Relaxed crystal structures

CsLiHgSe2 (I-4m2), relaxed in r2SCAN+rVV10:
{"group": "I-4m2", "cell": {"a": 4.375, "c": 14.583}, "sites": [["Cs", "2a", 0, 0, 0], ["Hg", "2c", 0, 0.5, 0.25], ["Li", "2d", 0, 0.5, 0.75], ["Se", "4e", 0, 0, 0.3567]]}

CsLiHg2S3 (Pmm2), relaxed in r2SCAN+rVV10:
{"group": "Pmm2", "cell": {"a": 4.228, "b": 4.23, "c": 10.07}, "sites": [["Cs", "1a", 0, 0, 0], ["S", "1d", 0.5, 0.5, 0.2163], ["Hg", "1b", 0, 0.5, 0.3624], ["Li", "1c", 0.5, 0, 0.3472], ["S", "1a", 0, 0, 0.5038], ["Hg", "1c", 0.5, 0, 0.6826], ["S", "1d", 0.5, 0.5, 0.8042]]}

CsLi3Hg2S4 (I-4m2), relaxed in r2SCAN+rVV10:
{"group": "I-4m2", "cell": {"a": 4.196, "c": 25.55}, "sites": [["Cs", "2a", 0, 0, 0], ["Hg", "4f", 0, 0.5, 0.1417], ["Li", "4f", 0, 0.5, 0.8656], ["Li", "2d", 0, 0.5, 0.75], ["S", "4e", 0, 0, 0.418], ["S", "4e", 0, 0, 0.1974]]}

CsLiHg2S3 (R3m), relaxed in r2SCAN+rVV10:
{"group": "R3m", "cell": {"a": 4.2, "c": 35.387}, "sites": [["Cs", "3a", 0, 0, 0.2625], ["S", "3a", 0, 0, -0.0004], ["Hg", "3a", 0, 0, 0.6914], ["S", "3a", 0, 0, 0.7636], ["Hg", "3a", 0, 0, 0.4551], ["S", "3a", 0, 0, 0.5265], ["Li", "3a", 0, 0, 0.8451]]}

CsNaHg2S3 (Pmm2), relaxed in r2SCAN+rVV10:
{"group": "Pmm2", "cell": {"a": 4.353, "b": 4.324, "c": 10.044}, "sites": [["Cs", "1a", 0, 0, 0], ["S", "1d", 0.5, 0.5, 0.2113], ["Hg", "1b", 0, 0.5, 0.3618], ["Na", "1c", 0.5, 0, 0.359], ["S", "1a", 0, 0, 0.513], ["Hg", "1c", 0.5, 0, 0.6895], ["S", "1d", 0.5, 0.5, 0.8056]]}

Cs2Li2Hg3S5 (Cm), relaxed in r2SCAN+rVV10:
{"group": "Cm", "cell": {"a": 13.502, "b": 4.198, "c": 11.144, "beta": 97.43}, "sites": [["Cs", "2a", 0.435, 0, 0.741], ["Cs", "2a", 0.6892, 0, 0.9509], ["Hg", "2a", 0.4458, 0, 0.1132], ["Hg", "2a", 0.7298, 0, 0.3001], ["Hg", "2a", 0.0483, 0, 0.4815], ["Li", "2a", 0.3718, 0, 0.3954], ["Li", "2a", 0.702, 0, 0.6015], ["S", "2a", -0.0279, 0, -0.0011], ["S", "2a", 0.27, 0, 0.1887], ["S", "2a", 0.5487, 0, 0.3437], ["S", "2a", 0.8501, 0, 0.5015], ["S", "2a", 0.1498, 0, 0.6829]]}

CsLi3Hg2S4 (P3m1), relaxed in r2SCAN+rVV10:
{"group": "P3m1", "cell": {"a": 4.138, "c": 14.868}, "sites": [["Cs", "1a", 0, 0, 0], ["S", "1b", "1/3", "2/3", 0.1688], ["Hg", "1c", "2/3", "1/3", 0.2352], ["Li", "1b", "1/3", "2/3", 0.3711], ["S", "1c", "2/3", "1/3", 0.4046], ["Li", "1a", 0, 0, 0.4902], ["S", "1b", "1/3", "2/3", 0.5971], ["Hg", "1c", "2/3", "1/3", 0.6671], ["Li", "1b", "1/3", "2/3", 0.7957], ["S", "1c", "2/3", "1/3", 0.8354]]}

CsHg2GaS4 (I-42m), relaxed in r2SCAN+rVV10:
{"group": "I-42m", "cell": {"a": 6.851, "c": 8.734}, "sites": [["Ga", "2a", 0, 0, 0], ["Cs", "2b", 0, 0, 0.5], ["Hg", "4d", 0, 0.5, 0.25], ["S", "8i", 0.1915, 0.1915, 0.1484]]}

CsLi3Hg2S4 (Cmme), relaxed in r2SCAN+rVV10:
{"group": "Cmme", "cell": {"a": 6.12, "b": 25.278, "c": 5.897}, "sites": [["Cs", "4g", 0, 0.25, 0.2589], ["Li", "4a", 0.25, 0, 0], ["Li", "8j", 0.25, 0.1177, 0], ["Hg", "8k", 0.25, 0.1058, 0.5], ["S", "8m", 0, 0.0579, 0.2102], ["S", "8m", 0, 0.1676, 0.7509]]}

CsLiHgS2 (Cmme), relaxed in r2SCAN+rVV10:
{"group": "Cmme", "cell": {"a": 6.115, "b": 14.021, "c": 5.919}, "sites": [["Cs", "4g", 0, 0.25, 0.7392], ["Li", "4a", 0.25, 0, 0], ["Hg", "4b", 0.25, 0, 0.5], ["S", "8m", 0, 0.1012, 0.234]]}

CsLiHgS2 (Cmme), relaxed in r2SCAN+rVV10:
{"group": "Cmme", "cell": {"a": 6.146, "b": 14.273, "c": 6.127}, "sites": [["Cs", "4g", 0, 0.25, 0.7395], ["Li", "4a", 0.25, 0, 0], ["Hg", "4d", 0, 0, 0.5], ["S", "8m", 0, 0.1059, 0.2114]]}

CsLi3Hg2S4 (Cmme), relaxed in r2SCAN+rVV10:
{"group": "Cmme", "cell": {"a": 6.297, "b": 25.199, "c": 6.136}, "sites": [["Cs", "4g", 0, 0.25, 0.2663], ["Li", "4a", 0.25, 0, 0], ["Li", "8j", 0.25, 0.1169, 0], ["Hg", "8m", 0, 0.1055, 0.5086], ["S", "8m", 0, 0.0558, 0.1891], ["S", "8m", 0, 0.1704, 0.7792]]}
